Relaxed structures: Fddd Ag2SO4(011) on Fd-3m ZnGa2O4(110)

1 cell of Ag2SO4(011) on 1 of ZnGa2O4(110), with [100] along [1-10]; the film is strained by +2.8% and +1.9% in the plane and −4.5% along its normal. The learned potential PET-MAD placed the film on the substrate, for up to three pairs of terminations. DFT then relaxed up to 6 Å on each side of the interface, with the rest of the substrate held and the rest of the film rigid, and the same atoms of each slab alone.

The strained slab of Fddd Ag2SO4(011) alone (20 Ag, 40 O and 10 S atoms), relaxed in r2SCAN+rVV10:
70
Lattice="5.8848 0 0 0 8.3223 0 0 0 30.72" pbc="T T F"
O 5.803 2.619 6.596
O 0.079 6.783 6.591
Ag 3.82 3.445 7.006
Ag 2.062 7.608 7.003
O 1.721 3.965 7.535
O 4.162 8.129 7.534
S 0.843 2.766 7.732
S 5.039 6.929 7.727
O 1.709 1.563 7.857
O 4.172 5.726 7.852
O 0.073 2.929 9.008
O 5.81 7.088 9.003
Ag 3.873 1.5 9.16
Ag 2.014 5.663 9.16
Ag 0.804 0.625 10.155
Ag 5.082 4.791 10.153
O 3.07 3.405 10.371
O 2.824 7.568 10.372
O 1.376 4.744 11.446
O 4.518 0.587 11.45
S 2.212 3.525 11.585
S 3.68 7.688 11.586
O 1.372 2.307 11.718
O 4.525 6.47 11.718
O 3.063 3.635 12.796
O 2.829 7.797 12.796
Ag 5.135 2.383 12.902
Ag 0.762 6.541 12.899
Ag 2.192 1.397 14.044
Ag 3.701 5.557 14.04
O 0.12 0.14 14.15
O 5.776 4.304 14.151
O 4.318 1.472 15.223
O 1.576 5.637 15.227
S 5.155 0.253 15.361
S 0.738 4.416 15.363
O 1.583 3.198 15.495
O 4.314 7.357 15.494
O 0.121 0.363 16.572
O 5.772 4.525 16.572
Ag 3.704 3.269 16.676
Ag 2.192 7.434 16.678
Ag 0.759 2.285 17.817
Ag 5.134 6.447 17.82
O 2.834 1.032 17.927
O 3.062 5.19 17.926
O 4.518 2.365 19.003
O 1.376 6.522 18.999
S 3.68 1.145 19.139
S 2.212 5.303 19.138
O 1.372 4.085 19.271
O 4.525 8.249 19.271
O 3.067 5.419 20.35
O 2.824 1.258 20.35
Ag 5.083 4.055 20.568
Ag 0.808 8.209 20.568
Ag 1.969 3.156 21.57
Ag 3.889 7.322 21.57
O 5.777 1.73 21.727
O 0.095 5.912 21.726
O 4.15 3.099 22.882
O 1.719 7.257 22.916
S 5.019 1.901 23.008
S 0.841 6.062 23.017
O 4.142 0.703 23.22
O 1.708 4.856 23.22
Ag 2.055 1.237 23.737
Ag 3.8 5.39 23.728
O 0.072 2.058 24.133
O 5.779 6.211 24.134
